Relaxed structures from a DFT study of an O vacancy near the interface of Al2O3 on Si(001)

They can include metastable forms and reference structures, such as a clean host or a free molecule. Learned potentials proposed many of the starting structures, and made any amorphous part.

A periodic cell (Al54H4O92Si104), relaxed in r2SCAN:
254
Lattice="10.8885 0 0 0 10.8885 0 0.0498 0.3116 31.9149" pbc="T T T"
O 4.094 7.157 0.04
Si 8.405 2.608 0.527
Si 0.277 5.415 0.487
Si 5.157 5.99 0.506
Si 6.064 10.449 0.457
Si 10.739 0.459 0.631
Si 2.629 3.29 0.583
Si 3.086 8.341 0.58
Si 7.804 8.799 0.599
Si 6.905 1.37 1.813
Si 9.659 4.177 1.824
Si 1.467 7.039 1.756
Si 6.867 7.02 1.803
Si 1.469 1.64 1.861
Si 4.133 4.417 1.943
Si 4.343 9.726 1.931
Si 9.55 9.728 1.855
Si 5.547 2.881 3.102
Si 8.281 5.623 3.103
Si 0.088 8.351 3.138
Si 2.891 0.231 3.154
Si 8.254 0.169 3.314
Si 0.076 2.894 3.295
Si 2.748 5.716 3.284
Si 5.575 8.311 3.318
Si 6.917 4.252 4.486
Si 9.617 6.986 4.524
Si 1.478 9.729 4.492
Si 9.623 1.529 4.643
Si 4.203 1.579 4.556
Si 1.437 4.291 4.62
Si 4.164 7 4.641
Si 6.923 9.674 4.664
Si 0.129 0.155 5.927
Si 2.828 2.91 5.936
Si 8.248 2.922 5.936
Si 0.071 5.647 5.949
Si 5.556 5.593 5.906
Si 2.804 8.386 5.938
Si 5.539 0.194 5.95
Si 8.294 8.311 5.97
Si 1.473 1.525 7.3
Si 6.91 1.547 7.316
Si 4.203 4.252 7.289
Si 9.613 4.27 7.312
Si 6.907 6.946 7.304
Si 1.459 7.002 7.304
Si 4.17 9.716 7.313
Si 9.666 9.689 7.301
Si 2.841 5.616 8.64
Si 2.812 0.165 8.686
Si 8.297 0.166 8.652
Si 0.096 2.884 8.655
Si 5.544 2.906 8.673
Si 8.263 5.609 8.691
Si 0.112 8.348 8.684
Si 5.543 8.33 8.653
Si 4.187 1.529 10.012
Si 1.476 4.248 10.001
Si 4.198 6.954 10.032
Si 9.63 6.994 10.028
Si 6.934 9.683 10.008
Si 9.638 1.521 10.053
Si 6.913 4.244 10.057
Si 1.455 9.69 10.072
Si 5.587 0.188 11.337
Si 0.111 5.621 11.345
Si 2.818 2.865 11.37
Si 8.255 2.864 11.42
Si 5.59 5.628 11.424
Si 2.821 8.291 11.393
Si 8.271 8.328 11.416
Si 0.089 0.157 11.454
Si 4.255 9.674 12.634
Si 4.229 4.193 12.694
Si 9.63 4.285 12.698
Si 1.479 1.523 12.792
Si 6.904 1.488 12.812
Si 1.446 6.927 12.77
Si 6.965 6.97 12.843
Si 9.579 9.69 12.83
Si 2.867 5.506 14.025
Si 2.932 10.972 14.021
Si 0.046 2.943 14.069
Si 0.052 8.283 14.14
Si 5.582 8.424 14.096
Si 5.552 2.882 14.151
Si 8.341 5.56 14.204
Si 8.193 11.022 14.263
Si 4.213 6.961 15.253
Si 1.516 9.662 15.347
Si 1.514 4.177 15.435
Si 4.177 1.479 15.481
Si 9.562 1.632 15.487
Si 6.936 4.189 15.567
Si 9.638 6.956 15.645
Si 6.79 9.696 15.734
Si 0.525 0.595 16.375
Si 2.272 2.216 16.581
Si 5.739 5.88 16.643
Si 2.73 8.116 16.619
Si 0.538 5.828 16.751
Si 7.997 8.08 17.006
Si 5.612 0.496 17.113
Si 8.092 2.691 17.072
O 1.619 7.01 17.18
O 6.866 6.906 17.324
O 7.027 1.398 17.515
H 4.928 5.301 17.729
H 0.209 0.278 17.799
O 3.633 8.691 17.815
O 2.53 2.031 18.191
O 0.353 5.109 18.212
O 8.593 8.713 18.349
O 8.581 3.237 18.501
O 5.192 0.488 18.758
Al 1.669 0.837 19.189
O 1.49 10.021 19.294
Al 7.047 0.839 19.405
Al 0.722 3.771 19.391
Al 3.708 8.302 19.492
O 8.8 0.523 19.581
O 0.359 2.066 19.564
O 2.262 4.599 19.744
O 5.169 4.817 19.735
Al 1.154 6.121 19.773
O 5.37 7.583 19.783
O 7.903 5.429 19.922
Al 8.639 9.466 19.944
Al 6.238 6.07 20.125
O 10.703 7.257 20.102
O 2.26 7.499 20.081
O 6.699 2.328 20.242
Al 7.895 3.635 20.187
O 6.934 10.079 20.221
Al 0.829 8.813 20.397
Al 4.344 0.414 20.461
Al 9.897 1.447 20.561
Al 3.817 4.197 20.584
O 10.748 4.851 20.553
O 4.233 9.573 20.62
O 2.707 1.052 20.693
Al 9.246 6.361 20.733
O 10.138 9.605 20.832
Al 5.894 8.842 20.916
O 8.15 7.903 21.039
O 9.193 2.921 21.314
O 5.428 0.854 21.83
Al 5.566 2.707 21.84
O 10.888 0.826 21.882
O 6.173 6.334 21.88
Al 1.632 1.525 22.003
O 1.304 3.254 22.091
O 3.4 5.294 22.077
O 7.01 3.796 22.204
Al 10.473 4.241 22.246
O 1.331 9.25 22.166
O 9.057 5.525 22.358
Al 10.483 9.954 22.577
O 6.069 9.138 22.654
Al 4.665 6.295 22.754
Al 8.282 8.243 22.814
Al 6.666 10.892 22.849
O 8.345 10.04 22.894
Al 2.143 4.504 23.008
O 0.712 5.505 23.104
Al 7.222 5.45 23.174
O 3.962 7.809 23.176
O 10.036 8.19 23.2
Al 8.291 2.961 23.251
Al 2.427 8.625 23.344
O 7.734 1.337 23.615
O 1.763 1.103 23.689
O 10.088 3.006 23.703
O 5.234 2.695 23.877
Al 10.916 6.888 23.991
O 7.604 7.108 23.983
O 5.438 5.456 24.065
Al 4.972 9.112 24.16
Al 0.126 1.617 24.293
O 10.331 10.886 24.25
O 3.28 9.803 24.388
O 2.845 3.864 24.475
O 7.937 4.281 24.464
O 5.756 10.774 24.461
O 1.5 7.758 24.583
Al 8.601 10.843 24.606
Al 4.633 4.111 24.74
Al 5.135 1.403 25.042
Al 2.376 0.252 25.137
O 10.223 6.129 25.403
O 8.2 9.319 25.476
Al 7.3 7.769 25.642
O 5.556 8.236 25.609
O 3.489 1.48 25.665
Al 8.803 5.124 25.697
O 0.868 1.775 25.969
Al 2.246 3.052 26.035
O 8.513 0.778 26.234
Al 1.895 8.286 26.255
O 1.53 10.078 26.332
O 5.847 2.094 26.541
O 4.43 4.393 26.511
O 1.738 4.858 26.527
O 7.666 6.187 26.484
O 3.359 7.353 26.845
O 9.806 4.314 26.955
Al 0.241 5.694 26.992
Al 7.31 1.492 27.245
Al 3.223 5.595 27.158
O 0.672 7.477 27.195
Al 8.206 9.909 27.207
Al 5.051 8.116 27.376
Al 0.414 11.12 27.436
O 7.269 8.396 27.564
O 2.865 2.85 27.698
Al 4.705 2.905 27.704
O 9.968 9.845 27.703
Al 9.611 3.06 28.121
Al 7.566 6.729 28.194
O 7.018 10.953 28.198
O 7.897 2.751 28.276
O 5.637 6.668 28.339
O 4.628 9.475 28.318
O 10.484 1.566 28.423
Al 10.55 8.286 28.41
O 9.336 7.058 28.631
O 0.492 5.393 28.825
O 1.752 11.08 28.769
O 4.461 1.395 28.867
Al 2.714 1.644 28.942
O 5.552 3.868 28.968
O 3.231 5.313 29.001
Al 5.439 10.77 29.09
O 7.919 5.324 29.321
Al 4.963 5.485 29.432
Al 7.207 3.757 29.587
Al 1.747 4.557 29.698
Al 9.731 5.564 29.654
O 9.931 3.625 29.781
O 0.518 8.685 29.804
O 1.634 2.749 29.931
Al 10.833 2.087 30.153
Al 1.421 10.03 30.201
O 5.751 10.871 30.812
O 0.454 0.468 30.999
O 5.558 5.569 31.037
H 8.27 8.733 31.131
O 7.523 3.247 31.19
O 10.255 6.157 31.21
O 2.66 9.644 31.323
H 3.532 3.013 31.433
O 1.63 4.742 31.62
O 9.775 1.967 31.849

A periodic cell (Al54H4O92Si104, charge +1, net moment 1 μB), relaxed in r2SCAN:
254
Lattice="10.8885 0 0 0 10.8885 0 0.0498 0.3116 31.9149" pbc="T T T"
O 4.098 7.145 0.036
Si 8.408 2.603 0.53
Si 0.276 5.417 0.497
Si 5.165 5.982 0.511
Si 6.069 10.446 0.451
Si 10.745 0.458 0.638
Si 2.633 3.287 0.594
Si 3.094 8.331 0.58
Si 7.807 8.795 0.599
Si 6.907 1.365 1.813
Si 9.658 4.174 1.828
Si 1.471 7.037 1.761
Si 6.871 7.018 1.807
Si 1.472 1.638 1.87
Si 4.139 4.414 1.949
Si 4.347 9.723 1.927
Si 9.552 9.724 1.856
Si 5.551 2.875 3.106
Si 8.281 5.62 3.108
Si 0.09 8.349 3.141
Si 2.894 0.225 3.156
Si 8.255 0.166 3.315
Si 0.076 2.893 3.3
Si 2.751 5.712 3.288
Si 5.577 8.31 3.319
Si 6.917 4.249 4.491
Si 9.618 6.984 4.527
Si 1.479 9.726 4.496
Si 9.623 1.526 4.647
Si 4.205 1.574 4.559
Si 1.438 4.289 4.623
Si 4.166 6.999 4.645
Si 6.924 9.671 4.666
Si 0.129 0.153 5.931
Si 2.828 2.906 5.937
Si 8.248 2.918 5.941
Si 5.555 5.589 5.91
Si 2.803 8.382 5.943
Si 5.54 0.19 5.953
Si 0.071 5.645 5.952
Si 8.294 8.308 5.972
Si 1.473 1.523 7.303
Si 6.908 1.544 7.321
Si 4.201 4.248 7.293
Si 9.613 4.269 7.315
Si 6.907 6.944 7.307
Si 1.456 6.999 7.309
Si 4.17 9.714 7.316
Si 9.664 9.686 7.304
Si 2.838 5.611 8.644
Si 2.811 0.163 8.689
Si 8.295 0.162 8.656
Si 0.095 2.883 8.658
Si 5.541 2.901 8.678
Si 8.262 5.607 8.693
Si 0.107 8.344 8.688
Si 5.542 8.327 8.655
Si 4.185 1.523 10.021
Si 1.473 4.243 10.008
Si 4.195 6.951 10.032
Si 9.625 6.99 10.036
Si 6.93 9.681 10.013
Si 9.636 1.521 10.053
Si 6.91 4.242 10.057
Si 1.452 9.689 10.073
Si 5.585 0.181 11.35
Si 2.814 2.857 11.379
Si 8.252 2.863 11.42
Si 0.108 5.617 11.352
Si 5.585 5.625 11.424
Si 2.819 8.29 11.391
Si 8.262 8.324 11.424
Si 0.085 0.157 11.452
Si 4.249 9.665 12.645
Si 4.229 4.189 12.697
Si 9.622 4.282 12.704
Si 1.472 1.515 12.801
Si 6.904 1.49 12.815
Si 1.447 6.929 12.768
Si 6.95 6.966 12.849
Si 9.574 9.694 12.825
Si 2.867 5.505 14.023
Si 2.926 10.961 14.032
Si 0.036 2.937 14.075
Si 0.052 8.293 14.129
Si 5.563 8.41 14.116
Si 5.553 2.882 14.157
Si 8.33 5.561 14.206
Si 8.192 11.024 14.265
Si 4.197 6.94 15.29
Si 1.509 4.183 15.424
Si 1.51 9.65 15.365
Si 4.173 1.479 15.481
Si 9.565 1.62 15.505
Si 6.934 4.187 15.582
Si 9.627 6.979 15.621
Si 6.783 9.7 15.729
Si 0.54 0.599 16.392
Si 2.278 2.236 16.58
Si 2.703 8.092 16.646
Si 0.502 5.832 16.711
Si 5.757 5.886 16.673
Si 8.003 8.105 16.999
Si 5.603 0.488 17.11
Si 8.088 2.679 17.075
O 6.884 6.922 17.329
O 1.59 6.985 17.26
O 7.007 1.402 17.544
H 0.246 0.293 17.826
H 4.993 5.326 17.807
O 3.609 8.678 17.838
O 2.549 2.08 18.197
O 0.242 5.112 18.169
O 8.58 8.743 18.351
O 8.574 3.213 18.521
O 5.181 0.474 18.772
Al 1.691 0.882 19.182
Al 0.648 3.801 19.34
Al 7.024 0.833 19.407
O 1.53 10.069 19.356
Al 3.694 8.273 19.503
O 8.778 0.531 19.602
O 0.36 2.09 19.555
O 2.208 4.658 19.636
Al 1.086 6.183 19.629
O 5.337 7.498 19.78
O 5.191 4.65 19.88
O 7.881 5.417 19.915
Al 8.631 9.486 19.943
O 10.653 7.297 20.038
Al 6.214 6.002 20.142
O 2.226 7.494 20.084
Al 7.908 3.625 20.181
O 6.913 10.076 20.246
O 6.691 2.316 20.297
Al 4.343 0.331 20.449
Al 0.822 8.834 20.402
Al 9.904 1.451 20.55
Al 3.669 4.31 20.527
O 10.732 4.886 20.529
O 4.253 9.506 20.644
O 2.773 1.131 20.69
Al 9.224 6.377 20.709
O 10.126 9.61 20.839
Al 5.942 8.751 20.915
O 8.105 7.915 21.04
O 9.205 2.932 21.31
O 5.386 0.85 21.826
O 10.911 0.831 21.851
Al 5.715 2.645 21.916
O 6.17 6.335 21.884
Al 1.641 1.533 21.994
O 1.36 3.279 22.045
O 3.436 5.217 22.084
O 7.037 3.822 22.21
Al 10.483 4.277 22.221
O 1.329 9.257 22.169
O 9.058 5.545 22.341
Al 10.489 9.965 22.576
O 6.059 9.112 22.653
Al 4.675 6.282 22.774
Al 8.284 8.247 22.824
Al 6.659 10.859 22.815
O 8.333 10.042 22.887
Al 2.128 4.508 23.04
O 0.716 5.523 23.099
Al 8.342 2.972 23.243
Al 7.245 5.463 23.189
O 3.941 7.776 23.183
O 10.037 8.196 23.194
Al 2.423 8.629 23.348
O 7.712 1.359 23.544
O 1.765 1.112 23.678
O 10.132 3.019 23.674
O 5.21 2.696 23.807
Al 10.915 6.903 24.006
O 7.607 7.11 23.987
O 5.457 5.434 24.066
Al 4.973 9.105 24.162
O 10.318 10.908 24.223
Al 0.138 1.625 24.306
O 3.29 9.813 24.366
O 5.772 10.775 24.436
O 2.855 3.866 24.479
O 7.969 4.279 24.458
O 1.497 7.772 24.589
Al 8.585 10.854 24.589
Al 4.64 4.104 24.755
Al 5.143 1.402 25.012
Al 2.386 0.261 25.132
O 10.224 6.131 25.406
O 8.195 9.33 25.461
O 3.507 1.489 25.636
O 5.556 8.231 25.605
Al 8.811 5.121 25.714
Al 7.304 7.773 25.655
O 0.882 1.791 25.96
Al 2.242 3.069 26.048
O 8.507 0.808 26.192
Al 1.895 8.291 26.267
O 1.537 10.088 26.324
O 5.857 2.128 26.492
O 4.431 4.402 26.509
O 1.741 4.866 26.523
O 7.66 6.178 26.481
O 3.358 7.355 26.844
O 9.819 4.307 26.954
Al 0.244 5.697 27.008
Al 7.311 1.51 27.22
Al 3.223 5.599 27.173
O 0.67 7.482 27.196
Al 8.205 9.914 27.195
Al 5.046 8.113 27.377
O 7.282 8.392 27.549
Al 0.424 11.11 27.463
O 2.878 2.844 27.688
Al 4.715 2.907 27.699
O 9.964 9.848 27.687
Al 9.616 3.057 28.128
Al 7.568 6.723 28.197
O 7.016 10.963 28.159
O 7.898 2.755 28.264
O 5.639 6.671 28.338
O 4.636 9.483 28.301
O 10.489 1.562 28.424
Al 10.541 8.289 28.41
O 9.34 7.049 28.619
O 4.477 1.399 28.845
O 0.5 5.395 28.829
O 1.768 11.079 28.772
Al 2.725 1.649 28.946
O 5.558 3.873 28.957
O 3.235 5.313 29.004
Al 5.449 10.773 29.083
O 7.924 5.321 29.32
Al 4.968 5.486 29.44
Al 7.209 3.755 29.59
Al 1.749 4.565 29.721
Al 9.734 5.561 29.662
O 9.937 3.625 29.781
O 0.51 8.704 29.794
O 1.64 2.753 29.921
Al 10.84 2.088 30.164
Al 1.429 10.032 30.212
O 5.766 10.873 30.8
O 0.47 0.473 31.004
O 5.571 5.561 31.039
H 8.272 8.726 31.13
O 7.532 3.236 31.184
O 10.264 6.16 31.21
O 2.674 9.627 31.314
H 3.529 3.012 31.436
O 1.631 4.74 31.626
O 9.783 1.966 31.847

A periodic cell (Al54H4O92Si104, charge +1, net moment 1 μB), relaxed in r2SCAN:
254
Lattice="10.8885 0 0 0 10.8885 0 0.0498 0.3116 31.9149" pbc="T T T"
O 4.11 7.104 0.052
Si 8.406 2.564 0.539
Si 0.266 5.378 0.502
Si 5.174 5.941 0.533
Si 6.085 10.43 0.463
Si 2.633 3.255 0.608
Si 3.121 8.285 0.634
Si 7.81 8.77 0.618
Si 10.745 0.427 0.669
Si 6.911 1.338 1.837
Si 9.651 4.145 1.839
Si 1.466 7.002 1.772
Si 6.876 6.988 1.824
Si 1.477 1.608 1.888
Si 9.551 9.698 1.884
Si 4.138 4.381 1.966
Si 4.37 9.699 1.952
Si 5.552 2.849 3.126
Si 8.285 5.595 3.126
Si 2.903 0.196 3.174
Si 0.094 8.322 3.158
Si 8.258 0.143 3.343
Si 0.076 2.868 3.313
Si 2.748 5.684 3.304
Si 5.592 8.286 3.345
Si 6.917 4.228 4.508
Si 9.62 6.962 4.545
Si 1.481 9.703 4.512
Si 4.205 1.55 4.578
Si 1.435 4.266 4.641
Si 9.624 1.508 4.668
Si 4.163 6.979 4.658
Si 6.929 9.651 4.695
Si 0.133 0.134 5.946
Si 5.554 5.571 5.925
Si 5.54 0.172 5.974
Si 2.828 2.885 5.953
Si 8.247 2.902 5.96
Si 0.07 5.628 5.969
Si 8.3 8.288 5.994
Si 2.803 8.363 5.959
Si 1.472 1.508 7.319
Si 6.904 1.531 7.34
Si 4.198 4.232 7.308
Si 9.608 4.259 7.332
Si 6.904 6.928 7.321
Si 1.452 6.984 7.327
Si 4.164 9.699 7.334
Si 9.665 9.673 7.323
Si 2.808 0.151 8.707
Si 8.294 0.153 8.671
Si 0.095 2.874 8.665
Si 5.536 2.889 8.697
Si 2.834 5.597 8.655
Si 8.256 5.597 8.71
Si 0.105 8.333 8.707
Si 5.538 8.312 8.664
Si 4.178 1.513 10.041
Si 1.471 4.231 10.021
Si 4.19 6.939 10.04
Si 6.922 9.669 10.018
Si 9.634 1.522 10.059
Si 6.904 4.235 10.075
Si 9.614 6.986 10.052
Si 1.447 9.683 10.091
Si 5.583 0.17 11.355
Si 2.804 2.85 11.394
Si 8.248 2.858 11.428
Si 0.106 5.611 11.352
Si 5.572 5.619 11.432
Si 2.818 8.279 11.394
Si 8.246 8.322 11.429
Si 0.084 0.169 11.452
Si 4.218 4.183 12.711
Si 9.618 4.287 12.707
Si 4.243 9.658 12.65
Si 1.46 1.52 12.823
Si 6.897 1.485 12.816
Si 1.441 6.924 12.766
Si 9.55 9.723 12.806
Si 6.926 6.968 12.856
Si 2.843 5.498 14.02
Si 2.926 10.962 14.023
Si 0.024 2.94 14.078
Si 0.039 8.318 14.057
Si 5.55 8.414 14.13
Si 5.551 2.862 14.15
Si 8.313 5.57 14.182
Si 8.18 0.154 14.273
Si 4.18 6.925 15.289
Si 1.464 9.663 15.32
Si 1.509 4.165 15.435
Si 4.182 1.464 15.48
Si 9.541 1.641 15.522
Si 9.59 7.062 15.541
Si 6.947 4.164 15.556
Si 6.777 9.722 15.738
Si 0.525 0.618 16.372
Si 2.279 2.213 16.558
Si 0.395 5.85 16.567
Si 5.788 5.873 16.613
Si 2.677 8.136 16.57
Si 7.998 8.133 16.997
Si 5.611 0.485 17.114
Si 8.071 2.689 17.091
O 6.942 6.884 17.255
O 1.546 6.996 17.303
O 6.973 1.442 17.6
O 3.551 8.841 17.734
H 0.24 0.296 17.813
H 5.059 5.315 17.772
O 2.619 1.987 18.149
O 10.91 5.257 18.071
O 8.534 8.736 18.404
O 8.564 3.232 18.551
O 5.23 0.372 18.819
Al 1.656 0.939 19.148
Al 1.286 6.403 19.06
Al 0.401 3.951 19.273
Al 3.999 8.285 19.279
O 1.487 10.101 19.374
Al 6.972 0.852 19.462
O 0.321 2.183 19.525
O 1.994 4.715 19.452
O 5.667 7.697 19.512
O 8.739 0.529 19.599
O 2.904 6.986 19.749
O 5.053 4.879 19.899
O 7.88 5.475 19.912
Al 6.245 6.107 20.035
O 0.134 7.362 20.027
Al 8.583 9.512 19.978
Al 7.861 3.686 20.187
Al 3.441 5.296 20.203
O 6.643 2.359 20.324
Al 0.718 9.01 20.449
Al 4.274 0.263 20.46
Al 9.863 1.51 20.51
O 10.485 4.902 20.512
O 4.254 9.403 20.631
O 6.944 10.129 20.553
O 2.732 1.133 20.672
Al 9.326 6.343 20.689
O 10.049 9.647 20.934
Al 5.956 8.649 21.03
O 8.258 7.903 21.07
O 9.145 2.954 21.314
O 5.234 0.845 21.832
O 10.874 0.874 21.827
O 6.05 6.675 21.754
Al 1.613 1.597 21.949
O 1.305 3.341 22.026
O 3.39 5.347 22.012
Al 6.045 2.453 22.099
O 6.998 4.01 22.114
Al 10.496 4.324 22.213
O 1.353 9.285 22.167
O 9.058 5.619 22.393
Al 10.542 10.031 22.626
Al 4.637 6.381 22.74
O 6.021 9.122 22.735
Al 6.649 10.824 22.733
Al 8.371 8.246 22.835
O 7.433 1.569 22.949
Al 2.139 4.564 22.964
Al 8.363 3.054 23.11
O 0.718 5.571 23.08
O 8.301 10.044 23.131
Al 7.26 5.52 23.17
O 3.908 7.83 23.288
O 10.088 8.26 23.274
Al 2.415 8.705 23.418
O 1.751 1.125 23.618
O 10.098 3.046 23.645
O 5.228 2.751 23.797
O 5.481 5.489 23.96
Al 0.05 6.914 24.036
O 7.611 7.15 23.987
Al 4.968 9.173 24.236
Al 0.132 1.685 24.284
O 10.398 10.901 24.257
O 2.889 3.962 24.408
O 7.944 4.283 24.415
O 5.821 10.828 24.445
O 3.262 9.881 24.466
O 1.485 7.821 24.636
Al 4.66 4.17 24.701
Al 8.747 10.586 24.792
Al 5.132 1.435 24.982
Al 2.303 0.368 25.169
O 10.232 6.106 25.41
O 3.503 1.561 25.593
Al 8.828 5.068 25.691
Al 7.28 7.701 25.666
O 5.582 8.263 25.662
O 8.3 9.193 25.748
O 0.951 1.912 25.848
O 8.507 0.985 25.937
Al 2.301 3.136 26.005
Al 1.899 8.306 26.316
O 1.476 10.119 26.385
O 5.855 2.093 26.483
O 4.435 4.385 26.47
O 1.787 4.896 26.518
O 7.67 6.135 26.477
O 9.835 4.257 26.931
O 3.365 7.372 26.881
Al 0.263 5.661 27.003
Al 7.34 1.448 27.11
Al 3.272 5.608 27.203
O 0.665 7.461 27.22
Al 5.075 8.076 27.455
Al 8.154 9.665 27.487
O 2.879 2.827 27.678
Al 4.712 2.858 27.673
O 7.138 8.262 27.739
Al 0.411 10.93 27.657
O 9.913 9.747 27.88
Al 9.638 2.975 28.08
O 7.044 10.918 28.108
O 7.919 2.657 28.217
Al 7.521 6.58 28.224
O 5.566 6.517 28.306
O 10.507 1.478 28.414
O 4.644 9.444 28.373
Al 10.57 8.155 28.517
O 9.305 6.977 28.647
O 4.466 1.352 28.817
O 0.49 5.352 28.822
Al 2.719 1.625 28.936
O 1.797 11.014 28.851
O 5.558 3.785 28.958
O 3.224 5.253 29.026
Al 5.451 10.76 29.104
O 7.915 5.203 29.306
Al 4.95 5.378 29.482
Al 7.217 3.625 29.563
O 9.936 3.549 29.738
Al 1.734 4.519 29.732
Al 9.72 5.461 29.664
O 0.594 8.631 29.838
O 1.623 2.705 29.912
Al 10.833 2.032 30.184
Al 1.468 9.98 30.301
O 5.825 10.892 30.797
O 0.456 0.414 31.027
O 5.582 5.513 31.059
H 8.281 8.71 31.145
O 7.548 3.149 31.164
O 10.259 6.089 31.193
H 3.517 2.986 31.433
O 2.722 9.612 31.38
O 1.621 4.696 31.627
O 9.797 1.938 31.853
